Relaxed crystal structures

TlSbS2 (R-3m), relaxed in r2SCAN+rVV10:
{"group": "R-3m", "cell": {"a": 3.998, "c": 22.077}, "sites": [["Tl", "3a", 0, 0, 0], ["Sb", "3b", 0, 0, 0.5], ["S", "6c", 0, 0, 0.2357]]}

TlSbS2 (P21/c), relaxed in r2SCAN+rVV10:
{"group": "P2_1/c", "cell": {"a": 7.423, "b": 8.995, "c": 6.784, "beta": 113.01}, "sites": [["Tl", "4e", -0.0234, 0.1198, 0.1969], ["Sb", "4e", 0.4961, 0.1305, 0.7295], ["S", "4e", 0.2726, 0.5718, 0.0315], ["S", "4e", 0.3016, 0.1698, -0.0248]]}

NaTlSb2S4 (C2), relaxed in r2SCAN+rVV10:
{"group": "C2", "cell": {"a": 8.937, "b": 8.116, "c": 6.911, "beta": 123.89}, "sites": [["Na", "2a", 0, 0.63, 0], ["Tl", "2b", 0, 0.3906, 0.5], ["Sb", "2a", 0, 0.1069, 0], ["Sb", "2b", 0, 0.8973, 0.5], ["S", "4c", 0.2004, 0.9145, 0.9756], ["S", "4c", 0.2055, 0.0904, 0.4879]]}

PbSb2Se2S2 (R-3m), relaxed in r2SCAN+rVV10:
{"group": "R-3m", "cell": {"a": 4.037, "c": 38.933}, "sites": [["Pb", "3a", 0, 0, 0], ["Sb", "6c", 0, 0, 0.4242], ["S", "6c", 0, 0, 0.2874], ["Se", "6c", 0, 0, 0.1301]]}

CaSb2Se2S2 (R-3m), relaxed in r2SCAN+rVV10:
{"group": "R-3m", "cell": {"a": 4, "c": 38.691}, "sites": [["Ca", "3a", 0, 0, 0], ["Sb", "6c", 0, 0, 0.4223], ["S", "6c", 0, 0, 0.2914], ["Se", "6c", 0, 0, 0.1289]]}

NaPb2SbS4 (Fmm2), relaxed in r2SCAN:
{"group": "Fmm2", "cell": {"a": 8.357, "b": 11.774, "c": 8.391}, "sites": [["Na", "4a", 0, 0, 0], ["Pb", "8b", 0.25, 0.25, 0.2464], ["Sb", "4a", 0, 0, 0.4689], ["S", "8c", 0, 0.2387, 0.4877], ["S", "8d", 0.2234, 0, 0.277]]}

NaPb2SbS4 (Cm), relaxed in r2SCAN:
{"group": "Cm", "cell": {"a": 11.796, "b": 8.306, "c": 4.216, "beta": 90.73}, "sites": [["Na", "2a", 0.5, 0, 0.98], ["Pb", "4b", 0.2486, 0.2605, 0.4878], ["Sb", "2a", 0.0111, 0, 0.0511], ["S", "4b", 0.0017, 0.2366, 0.43], ["S", "2a", 0.2307, 0, 0.0091], ["S", "2a", 0.742, 0, 0.0014]]}

TlPb2SbS4 (Cm), relaxed in r2SCAN:
{"group": "Cm", "cell": {"a": 8.749, "b": 8.522, "c": 8.171, "beta": 133.88}, "sites": [["Tl", "2a", 0.5, 0, 0], ["Pb", "4b", 0.5523, 0.2553, 0.5303], ["Sb", "2a", 0.0619, 0, 0.0299], ["S", "4b", 0.2579, 0.2234, 0.0609], ["S", "2a", 0.272, 0, 0.4496], ["S", "2a", 0.836, 0, 0.5064]]}

TlSn2SbS4 (Cm), relaxed in r2SCAN:
{"group": "Cm", "cell": {"a": 9.64, "b": 7.911, "c": 8.568, "beta": 138.26}, "sites": [["Tl", "2a", 0.5, 0, 0], ["Sn", "4b", 0.5661, 0.2388, 0.564], ["Sb", "2a", 0.0893, 0, 0.0195], ["S", "4b", 0.2996, 0.2417, 0.1071], ["S", "2a", 0.329, 0, 0.4855], ["S", "2a", 0.8969, 0, 0.5617]]}

NaSn2SbS4 (Cm), relaxed in r2SCAN:
{"group": "Cm", "cell": {"a": 8.648, "b": 8.011, "c": 7.886, "beta": 131.9}, "sites": [["Na", "2a", 0.5, 0, 0], ["Sn", "4b", 0.5215, 0.2566, 0.465], ["Sb", "2a", 0.0274, 0, -0.0243], ["S", "4b", 0.2386, 0.2326, 0.0196], ["S", "2a", 0.2176, 0, 0.4075], ["S", "2a", 0.8347, 0, 0.4806]]}
